Relaxed structures from a DFT study of Si on As's site at the As core of the 30° Shockley partial in GaAs (F-43m)

They can include metastable forms and reference structures, such as a clean host or a free molecule. Learned potentials proposed many of the starting structures, and made any amorphous part.

The defect in the dipole's cell (As287Ga288Si, charge -1), relaxed in r2SCAN:
576
Lattice="21.4436 -19.6645 0.9696 20.3312 19.6645 -0.8532 0 0 16.0337" pbc="T T T"
As 12.493 9.408 -0.361
Ga 28.726 10.233 -0.289
As 17.194 6.131 -0.184
As 24.152 6.123 -0.152
Ga 19.515 6.94 -0.151
Ga 26.458 6.94 -0.205
As 19.488 9.394 -0.163
As 26.429 9.39 -0.209
Ga 14.829 10.215 -0.233
Ga 21.806 10.207 -0.157
As 14.855 12.676 -0.206
Ga 24.118 13.477 -0.151
As 21.913 2.851 -0.072
Ga 17.257 3.678 -0.12
Ga 24.217 3.671 -0.098
As 21.806 12.661 -0.121
Ga 17.187 13.487 -0.132
As 24.136 15.931 -0.073
Ga 15.208 0.405 0.05
Ga 22.023 0.398 0.046
As 17.251 15.943 -0.046
Ga 19.584 16.776 -0.02
As 12.966 -0.465 0.138
Ga 26.86 -2.857 0.237
Ga 12.979 -2.933 0.277
As 29.293 -6.935 0.401
As 31.642 -3.584 0.395
Ga 10.739 -6.292 0.457
Ga 31.622 -6.066 0.495
As 10.739 -3.885 0.464
As 8.397 -7.001 0.591
Ga 6.104 -2.909 0.712
Ga 33.999 -2.806 0.861
As 6.144 -0.431 0.857
Ga 3.908 0.438 0.965
As 41.226 -0.425 1.097
Ga 38.937 0.411 1.159
As 4.221 2.883 1.204
As 34.162 -0.365 1.279
Ga 6.584 3.683 1.267
As 6.637 6.143 1.37
Ga 34.49 3.748 1.506
As 34.527 6.188 1.536
Ga 8.982 6.929 1.556
Ga 11.327 10.255 1.617
As 11.427 2.806 1.681
As 32.19 2.995 1.675
As 13.688 6.129 1.72
Ga 29.91 7.001 1.672
As 29.893 9.439 1.693
As 9.582 -0.619 1.772
Ga 13.741 3.671 1.795
As 27.623 6.137 1.79
Ga 16.016 6.944 1.805
As 16 9.401 1.785
As 22.963 9.389 1.843
Ga 18.326 10.212 1.838
Ga 25.274 10.204 1.804
As 25.267 12.655 1.835
As 18.432 2.855 1.909
As 25.382 2.856 1.91
Ga 20.743 3.67 1.92
Ga 27.679 3.681 1.85
As 20.68 6.122 1.861
Ga 22.993 6.937 1.853
As 18.339 12.668 1.875
Ga 20.66 13.486 1.893
As 23.219 -0.42 2.048
As 30.042 -0.407 1.955
Ga 25.519 0.404 2.009
As 20.707 15.942 1.978
Ga 23.025 16.771 1.957
As 16.277 -0.419 2.112
Ga 11.767 0.389 2.073
Ga 18.572 0.404 2.068
As 18.731 -16.79 2.208
Ga 21.043 -15.959 2.175
As 21.047 -3.687 2.193
Ga 16.405 -2.873 2.216
Ga 23.356 -2.871 2.194
As 21.107 -13.504 2.251
Ga 16.498 -12.669 2.312
Ga 23.427 -12.686 2.261
As 16.502 -10.22 2.335
As 23.45 -10.229 2.289
Ga 18.81 -9.406 2.292
Ga 25.774 -9.415 2.333
As 18.789 -6.955 2.275
As 25.767 -6.957 2.307
Ga 21.1 -6.14 2.258
As 14.113 -3.705 2.304
As 28.052 -3.678 2.285
Ga 30.372 -2.82 2.321
Ga 14.155 -6.158 2.351
Ga 28.092 -6.134 2.378
Ga 9.563 -3.011 2.404
Ga 32.17 0.655 2.377
As 30.448 -10.258 2.484
Ga 11.878 -9.435 2.465
As 11.86 -6.994 2.491
As 32.792 -6.933 2.535
Ga 7.241 -6.198 2.611
As 7.253 -3.754 2.669
Ga 7.495 0.408 2.747
Ga 35.134 -6.149 2.757
As 35.189 -3.692 2.843
Ga 37.546 -2.89 2.936
As 2.832 -0.427 2.974
Ga 0.55 0.418 3.035
As 37.79 -0.437 3.146
Ga 35.508 0.366 3.243
As 7.796 2.825 3.261
As 35.617 2.854 3.46
Ga 10.171 3.583 3.608
As 10.163 6.071 3.594
Ga 33.38 6.992 3.561
As 12.493 9.406 3.649
Ga 31.085 3.85 3.69
As 31.051 6.263 3.68
Ga 12.492 6.93 3.698
Ga 28.741 10.229 3.719
As 14.926 2.851 3.844
As 28.842 2.863 3.842
As 17.189 6.124 3.825
Ga 26.466 6.951 3.801
As 19.49 9.393 3.844
As 26.434 9.401 3.798
Ga 14.825 10.22 3.776
As 14.845 12.683 3.806
As 21.917 2.853 3.934
Ga 17.251 3.669 3.894
Ga 24.219 3.672 3.909
As 24.16 6.125 3.855
Ga 19.511 6.938 3.858
Ga 21.809 10.21 3.851
As 21.818 12.666 3.885
Ga 17.178 13.487 3.882
Ga 24.134 13.486 3.858
As 24.18 15.945 3.93
Ga 22.059 0.401 4.043
Ga 28.913 0.383 3.98
As 17.23 15.943 3.974
Ga 19.559 16.773 3.994
As 19.766 -0.419 4.064
As 26.628 -0.421 4.057
Ga 15.056 0.404 4.087
As 22.184 -16.784 4.173
Ga 17.579 -15.964 4.231
Ga 24.514 -15.955 4.184
As 17.577 -3.692 4.218
As 24.533 -3.692 4.221
Ga 19.877 -2.872 4.186
As 12.736 -0.439 4.196
As 17.64 -13.506 4.299
As 24.584 -13.499 4.269
Ga 19.95 -12.685 4.264
Ga 26.917 -12.686 4.333
As 19.966 -10.228 4.293
Ga 22.281 -9.412 4.29
As 15.327 -6.964 4.341
As 22.266 -6.957 4.272
Ga 17.629 -6.143 4.28
Ga 24.586 -6.145 4.296
Ga 12.941 -2.89 4.3
Ga 26.849 -2.865 4.254
As 13.049 -10.239 4.438
As 26.95 -10.224 4.352
Ga 15.349 -9.411 4.351
As 29.297 -6.932 4.409
As 31.659 -3.582 4.4
Ga 29.284 -9.406 4.46
Ga 10.676 -6.139 4.487
Ga 31.628 -6.065 4.501
As 10.636 -3.661 4.499
As 8.386 -6.989 4.604
Ga 6.172 -2.906 4.721
As 6.41 -0.44 4.816
Ga 34.04 -2.844 4.854
Ga 4.089 0.413 4.937
Ga 32.256 0.651 4.861
As 41.152 -0.426 5.128
Ga 38.866 0.414 5.202
As 4.249 2.871 5.203
As 34.38 -0.431 5.274
Ga 6.598 3.675 5.262
As 6.647 6.138 5.366
Ga 34.511 3.753 5.484
As 34.535 6.192 5.543
As 32.228 2.975 5.638
Ga 8.987 6.929 5.558
Ga 11.327 10.257 5.625
As 11.386 2.784 5.713
As 13.676 6.113 5.733
Ga 29.904 7.01 5.711
As 29.891 9.446 5.716
Ga 13.722 3.647 5.814
Ga 27.67 3.686 5.829
As 27.618 6.141 5.8
Ga 16.008 6.934 5.813
As 15.996 9.394 5.79
Ga 18.324 10.207 5.845
Ga 25.273 10.2 5.816
As 30.243 -0.35 5.949
As 18.437 2.855 5.916
As 25.375 2.856 5.92
Ga 20.747 3.67 5.927
As 20.682 6.122 5.868
Ga 22.994 6.935 5.858
As 22.962 9.387 5.851
As 25.26 12.649 5.851
As 18.342 12.663 5.879
Ga 20.663 13.485 5.897
Ga 23.03 16.777 5.95
Ga 18.591 0.405 6.042
Ga 25.481 0.403 6.047
As 20.713 15.941 5.973
As 16.301 -0.424 6.062
As 23.192 -0.423 6.075
As 18.716 -16.787 6.221
Ga 21.033 -15.957 6.188
As 21.041 -3.688 6.205
Ga 16.407 -2.877 6.212
Ga 23.35 -2.874 6.204
As 21.102 -13.501 6.262
Ga 16.504 -12.666 6.318
Ga 23.422 -12.678 6.272
As 16.504 -10.217 6.348
As 23.45 -10.222 6.299
Ga 18.811 -9.405 6.302
Ga 25.777 -9.407 6.344
As 18.787 -6.953 6.289
As 25.775 -6.948 6.315
Ga 14.16 -6.161 6.347
Ga 21.097 -6.141 6.27
As 14.117 -3.709 6.289
As 28.075 -3.659 6.289
Ga 30.401 -2.783 6.319
Ga 11.627 0.379 6.27
Ga 11.879 -9.438 6.442
As 11.864 -6.999 6.44
Ga 28.103 -6.12 6.385
As 30.45 -10.258 6.49
As 32.788 -6.932 6.546
Ga 7.235 -6.211 6.639
Ga 9.529 -3.007 6.625
As 7.226 -3.771 6.715
Ga 35.129 -6.147 6.777
As 35.174 -3.688 6.879
As 2.87 -0.419 6.914
Ga 7.35 0.43 6.943
Ga 37.525 -2.878 6.959
Ga 0.583 0.419 6.992
As 9.517 -0.611 7.241
As 37.706 -0.419 7.202
Ga 35.412 0.444 7.334
As 7.759 2.851 7.288
As 35.6 2.902 7.481
Ga 10.15 3.6 7.633
As 10.154 6.082 7.605
Ga 33.373 6.997 7.566
Ga 31.086 3.731 7.675
As 31.07 6.183 7.678
Ga 12.488 6.933 7.707
As 12.493 9.408 7.656
Ga 28.727 10.234 7.734
As 28.813 2.886 7.84
As 17.194 6.131 7.833
Ga 26.458 6.94 7.813
As 26.429 9.391 7.81
Ga 14.829 10.215 7.783
As 14.855 12.676 7.811
Ga 28.999 0.442 7.913
As 14.946 2.849 7.851
As 21.913 2.851 7.945
Ga 17.257 3.679 7.899
Ga 24.217 3.671 7.919
As 24.152 6.123 7.865
Ga 19.515 6.94 7.866
As 19.488 9.394 7.853
Ga 21.806 10.207 7.86
As 21.806 12.661 7.895
Ga 17.187 13.487 7.885
Ga 24.117 13.476 7.87
As 24.132 15.93 7.938
As 26.699 -0.409 8.033
As 17.251 15.943 7.971
Ga 19.583 16.776 7.999
As 19.723 -0.417 8.082
Ga 15.207 0.407 8.072
Ga 22.023 0.398 8.062
As 22.193 -16.785 8.173
Ga 17.579 -15.958 8.247
Ga 24.523 -15.958 8.183
As 17.564 -3.686 8.228
As 24.541 -3.685 8.227
Ga 19.865 -2.869 8.194
As 12.964 -0.463 8.161
As 17.638 -13.501 8.311
As 24.588 -13.501 8.269
Ga 19.949 -12.682 8.276
Ga 26.923 -12.696 8.335
As 19.968 -10.226 8.302
Ga 22.283 -9.409 8.3
As 22.271 -6.954 8.28
Ga 17.615 -6.14 8.29
Ga 24.59 -6.139 8.303
Ga 12.98 -2.931 8.316
Ga 26.86 -2.857 8.254
As 13.028 -10.221 8.447
As 26.951 -10.231 8.358
Ga 15.336 -9.408 8.36
As 15.31 -6.958 8.355
As 29.293 -6.936 8.419
As 31.642 -3.584 8.412
Ga 29.283 -9.41 8.467
Ga 10.74 -6.292 8.498
Ga 31.622 -6.066 8.512
As 10.742 -3.884 8.501
As 8.397 -7 8.619
Ga 6.098 -2.908 8.741
Ga 33.999 -2.806 8.878
As 6.144 -0.431 8.875
Ga 3.908 0.438 8.983
As 41.225 -0.425 9.117
Ga 38.937 0.411 9.177
As 4.222 2.882 9.221
As 34.162 -0.364 9.296
Ga 6.585 3.682 9.287
As 6.638 6.142 9.387
Ga 34.489 3.75 9.523
As 34.526 6.19 9.553
Ga 8.983 6.929 9.574
Ga 11.327 10.255 9.634
As 11.426 2.805 9.698
As 32.189 2.996 9.692
As 13.688 6.13 9.737
Ga 29.909 7.003 9.689
As 29.893 9.439 9.714
As 9.582 -0.641 9.767
Ga 13.74 3.672 9.814
As 27.622 6.136 9.808
Ga 16.016 6.945 9.822
As 16 9.402 9.801
Ga 25.272 10.205 9.823
As 18.432 2.856 9.927
As 25.381 2.855 9.927
Ga 20.743 3.67 9.937
Ga 27.679 3.681 9.867
As 20.679 6.122 9.878
Ga 22.992 6.936 9.87
As 22.962 9.388 9.86
Ga 18.326 10.213 9.855
As 18.34 12.669 9.892
As 25.267 12.654 9.853
Ga 20.661 13.486 9.911
As 30.042 -0.407 9.972
Ga 25.518 0.403 10.026
As 20.711 15.942 9.994
Ga 23.031 16.769 9.977
As 16.276 -0.417 10.132
As 23.218 -0.421 10.065
Ga 11.757 0.386 10.1
Ga 18.57 0.405 10.086
As 18.731 -16.789 10.226
Ga 21.043 -15.959 10.193
As 21.043 -3.686 10.208
Ga 16.403 -2.873 10.232
Ga 23.353 -2.872 10.209
As 21.107 -13.503 10.269
Ga 16.497 -12.666 10.329
Ga 23.427 -12.686 10.279
As 23.449 -10.229 10.307
Ga 18.808 -9.404 10.308
As 18.786 -6.952 10.292
As 25.766 -6.957 10.324
Ga 21.097 -6.139 10.275
As 14.119 -3.696 10.336
As 28.051 -3.678 10.302
Ga 30.372 -2.819 10.338
As 16.5 -10.218 10.353
Ga 25.773 -9.415 10.35
Ga 14.142 -6.149 10.368
Ga 28.091 -6.134 10.395
Ga 32.169 0.657 10.394
As 30.449 -10.258 10.5
Ga 11.878 -9.427 10.482
As 11.853 -6.995 10.528
Ga 9.595 -3.012 10.487
As 32.792 -6.933 10.552
Ga 7.24 -6.192 10.646
As 7.26 -3.751 10.676
Ga 35.135 -6.149 10.774
Ga 7.513 0.402 10.759
As 35.19 -3.691 10.86
Ga 37.547 -2.89 10.954
As 2.837 -0.428 10.993
Ga 0.555 0.417 11.053
As 37.79 -0.436 11.163
Ga 35.508 0.367 11.261
As 7.799 2.823 11.278
As 35.616 2.856 11.477
Ga 10.172 3.584 11.625
As 10.164 6.072 11.61
Ga 33.379 6.996 11.578
Ga 31.084 3.851 11.707
As 31.05 6.264 11.697
Ga 12.492 6.931 11.716
As 12.494 9.406 11.666
Ga 28.732 10.233 11.737
As 17.19 6.127 11.842
Ga 26.462 6.948 11.818
As 26.43 9.396 11.815
Ga 14.826 10.221 11.793
As 14.846 12.683 11.823
As 14.929 2.856 11.86
As 28.841 2.863 11.859
Ga 17.251 3.672 11.91
Ga 24.217 3.67 11.926
As 24.157 6.122 11.871
Ga 19.512 6.939 11.875
As 19.491 9.394 11.861
Ga 21.809 10.211 11.868
As 21.819 12.667 11.902
Ga 17.179 13.488 11.899
Ga 24.135 13.487 11.875
As 24.189 15.946 11.948
Ga 28.912 0.383 11.996
As 21.915 2.852 11.95
As 17.234 15.944 11.991
Ga 19.564 16.773 12.012
As 19.765 -0.42 12.081
As 26.627 -0.421 12.074
Ga 15.047 0.409 12.104
Ga 22.057 0.401 12.06
As 22.186 -16.785 12.19
Ga 17.578 -15.963 12.248
Ga 24.516 -15.956 12.203
As 17.576 -3.69 12.236
As 24.53 -3.692 12.237
Ga 19.874 -2.872 12.203
As 12.742 -0.445 12.211
As 17.639 -13.504 12.316
As 24.585 -13.5 12.286
Ga 19.949 -12.683 12.281
Ga 26.918 -12.686 12.35
As 19.964 -10.227 12.309
Ga 22.28 -9.411 12.307
As 22.264 -6.957 12.289
Ga 17.622 -6.141 12.297
Ga 24.584 -6.145 12.312
Ga 12.873 -2.918 12.318
Ga 26.847 -2.865 12.27
As 26.95 -10.224 12.368
Ga 15.344 -9.404 12.368
As 15.32 -6.958 12.358
As 29.297 -6.932 12.426
As 31.659 -3.582 12.417
As 13.047 -10.237 12.455
Ga 29.284 -9.406 12.477
Ga 31.628 -6.065 12.517
Ga 10.663 -6.043 12.504
Si 10.639 -3.645 12.514
As 8.398 -6.997 12.623
Ga 6.19 -2.919 12.738
As 6.426 -0.446 12.832
Ga 34.04 -2.844 12.871
Ga 32.255 0.651 12.877
Ga 4.105 0.409 12.954
As 41.154 -0.426 13.145
Ga 38.868 0.414 13.219
As 4.252 2.869 13.219
As 34.379 -0.43 13.291
Ga 6.601 3.673 13.278
As 6.648 6.137 13.383
Ga 34.511 3.755 13.502
As 34.534 6.194 13.561
Ga 8.988 6.93 13.574
Ga 11.327 10.257 13.641
As 11.384 2.781 13.729
As 32.228 2.976 13.655
Ga 29.903 7.011 13.728
As 29.89 9.444 13.73
Ga 13.719 3.646 13.828
Ga 27.669 3.685 13.845
As 13.676 6.112 13.75
As 27.617 6.14 13.816
Ga 16.007 6.935 13.83
As 15.997 9.394 13.807
Ga 25.271 10.201 13.83
As 18.437 2.856 13.932
As 25.374 2.855 13.936
Ga 20.747 3.67 13.944
As 20.681 6.122 13.885
Ga 22.993 6.935 13.875
As 22.961 9.387 13.868
Ga 18.325 10.207 13.862
As 25.262 12.649 13.867
As 18.343 12.664 13.896
Ga 20.665 13.485 13.913
As 30.243 -0.35 13.965
As 20.719 15.942 13.991
Ga 23.039 16.776 13.967
As 16.301 -0.425 14.075
As 23.192 -0.424 14.092
Ga 18.588 0.404 14.058
Ga 25.481 0.402 14.065
As 18.717 -16.787 14.238
Ga 21.034 -15.957 14.205
As 21.04 -3.688 14.223
Ga 16.407 -2.88 14.234
Ga 23.349 -2.874 14.222
As 21.102 -13.501 14.278
Ga 16.503 -12.663 14.335
Ga 23.422 -12.678 14.289
As 23.45 -10.222 14.315
Ga 18.809 -9.403 14.32
As 18.785 -6.952 14.305
As 25.775 -6.948 14.332
Ga 21.095 -6.14 14.287
As 14.125 -3.703 14.293
As 28.075 -3.658 14.306
Ga 30.4 -2.782 14.336
Ga 11.618 0.369 14.279
As 16.501 -10.215 14.364
Ga 25.776 -9.407 14.36
As 11.853 -7.001 14.436
Ga 14.146 -6.152 14.365
Ga 28.103 -6.12 14.401
As 30.45 -10.258 14.507
Ga 11.878 -9.431 14.461
As 32.789 -6.931 14.563
Ga 7.235 -6.203 14.641
Ga 9.562 -3.015 14.565
As 7.244 -3.766 14.742
Ga 35.129 -6.147 14.794
As 35.175 -3.688 14.896
As 2.876 -0.42 14.929
Ga 37.526 -2.878 14.975
Ga 0.587 0.418 15.007
Ga 7.367 0.424 14.963
As 37.707 -0.419 15.218
As 9.519 -0.636 15.282
As 7.759 2.85 15.306
Ga 35.412 0.444 15.351
As 35.6 2.901 15.497
Ga 10.148 3.601 15.645
As 10.155 6.083 15.622
Ga 33.373 6.997 15.585
Ga 31.086 3.731 15.692
As 31.07 6.182 15.695
Ga 12.488 6.933 15.724
Ga 28.999 0.442 15.93
As 14.945 2.848 15.866
As 28.813 2.886 15.857
As 19.724 -0.418 16.098
As 26.699 -0.409 16.05
As 22.195 -16.786 16.189
Ga 24.525 -15.958 16.198
As 17.568 -3.687 16.249
As 24.541 -3.685 16.243
Ga 19.867 -2.87 16.215
Ga 17.579 -15.958 16.264
As 17.638 -13.501 16.327
As 24.589 -13.502 16.285
Ga 19.949 -12.682 16.292
As 19.968 -10.226 16.318
Ga 22.284 -9.409 16.317
As 22.271 -6.954 16.296
Ga 17.615 -6.14 16.309
Ga 24.59 -6.139 16.319
Ga 26.923 -12.696 16.351
As 26.951 -10.231 16.375
Ga 15.335 -9.408 16.378
As 15.309 -6.959 16.366
As 13.028 -10.222 16.463
Ga 29.283 -9.41 16.484
